Relaxed surfaces of Sn (I41/amd)

Miller indices refer to the conventional cell with roughly a = 5.8 Å, c = 3.2 Å. A slab's termination, or an adsorbate's site, needn't be the most stable one. Unless it was free, the lattice is the bulk crystal's, which may come from another functional.

A (510) slab (Sn56), relaxed in r2SCAN+rVV10 with the first 26 atoms held:
56
Lattice="3.1699 0 0 0 29.8354 0 0 0 30.3452" pbc="T T F"
Sn 0.792 5.164 11.73
Sn 2.377 20.082 11.73
Sn 1.585 8.033 12.304
Sn 0 22.95 12.304
Sn 0.792 10.901 12.878
Sn 2.377 25.819 12.878
Sn 1.585 13.77 13.451
Sn 0 28.688 13.451
Sn 2.377 1.721 14.025
Sn 0.792 16.639 14.025
Sn 0 4.59 14.599
Sn 1.585 19.508 14.599
Sn 2.377 7.459 15.173
Sn 0.792 22.377 15.173
Sn 0 10.328 15.746
Sn 1.585 25.245 15.746
Sn 2.377 13.196 16.32
Sn 0.792 28.114 16.32
Sn 1.585 1.148 16.894
Sn 0 16.065 16.894
Sn 0.792 4.016 17.468
Sn 2.377 18.934 17.468
Sn 1.585 6.885 18.041
Sn 0 21.803 18.041
Sn 0.792 9.754 18.615
Sn 2.377 24.672 18.615
Sn 3.08 26.23 7.394
Sn 2.203 15.237 7.623
Sn 3.15 29.411 7.691
Sn 2.991 2.571 8.392
Sn 0.743 17.784 8.418
Sn 3.004 5.578 8.921
Sn 1.41 20.74 8.894
Sn 0.467 23.679 9.321
Sn 2.872 8.529 9.574
Sn 0.026 11.491 10.057
Sn 1.542 26.457 10.05
Sn 2.358 14.384 10.482
Sn 0.736 29.302 10.551
Sn 1.557 2.303 11.093
Sn 0.006 17.208 11.209
Sn 1.591 12.627 19.137
Sn 3.142 27.532 19.252
Sn 2.321 0.533 19.795
Sn 0.773 15.452 19.863
Sn 3.127 3.378 20.295
Sn 1.611 18.345 20.288
Sn 1.287 21.306 20.771
Sn 2.052 6.156 21.025
Sn 1.419 24.258 21.424
Sn 2.995 9.095 21.451
Sn 2.328 12.052 21.927
Sn 1.406 27.264 21.954
Sn 1.565 0.424 22.654
Sn 0.618 14.599 22.722
Sn 1.495 3.606 22.952

A (510) slab (Sn28), relaxed in r2SCAN+rVV10 with the first 12 atoms held:
28
Lattice="3.1699 0 0 1.5849 14.9177 0 0 0 29.7715" pbc="T T F"
Sn 0.792 5.164 11.73
Sn 1.585 8.033 12.304
Sn 3.962 10.901 12.878
Sn 1.585 13.77 13.451
Sn 2.377 1.721 14.025
Sn 3.17 4.59 14.599
Sn 2.377 7.459 15.173
Sn 3.17 10.328 15.746
Sn 2.377 13.196 16.32
Sn 1.585 1.148 16.894
Sn 0.792 4.016 17.468
Sn 1.585 6.885 18.041
Sn 1.28 11.748 7.289
Sn 4.304 14.674 7.942
Sn 2.441 2.757 8.232
Sn 2.757 5.67 9.008
Sn 2.29 8.604 9.426
Sn 3.034 11.499 9.967
Sn 2.506 14.397 10.617
Sn 1.669 2.342 11.104
Sn 3.878 9.707 18.667
Sn 1.456 12.57 19.154
Sn 2.513 0.549 19.804
Sn 3.258 3.444 20.345
Sn 2.79 6.379 20.763
Sn 3.106 9.292 21.54
Sn 2.828 12.293 21.829
Sn 1.098 0.301 22.483

A (310) slab (Sn32), relaxed in r2SCAN+rVV10 with the first 14 atoms held:
32
Lattice="3.1699 0 0 0 18.5031 0 0 0 29.0825" pbc="T T F"
Sn 1.585 1.85 11.766
Sn 0 11.102 11.766
Sn 0.792 4.626 12.691
Sn 2.377 13.877 12.691
Sn 1.585 7.401 13.616
Sn 0 16.653 13.616
Sn 2.377 0.925 14.541
Sn 0.792 10.177 14.541
Sn 0 3.701 15.466
Sn 1.585 12.952 15.466
Sn 2.377 6.476 16.392
Sn 0.792 15.728 16.392
Sn 1.585 0 17.317
Sn 0 9.252 17.317
Sn 2.813 15.414 7.237
Sn 1.06 9.026 8.184
Sn 2.675 18.184 8.282
Sn 2.511 2.597 9.004
Sn 1.106 11.846 9.1
Sn 1.434 14.747 9.843
Sn 2.722 5.416 10.071
Sn 2.512 8.307 10.762
Sn 0.947 17.559 10.881
Sn 2.532 12.046 18.202
Sn 0.927 2.795 18.32
Sn 1.137 5.686 19.011
Sn 3.019 14.858 19.239
Sn 2.691 17.759 19.982
Sn 0.926 8.504 20.079
Sn 1.09 11.421 20.8
Sn 2.645 2.076 20.899
Sn 1.228 14.191 21.846
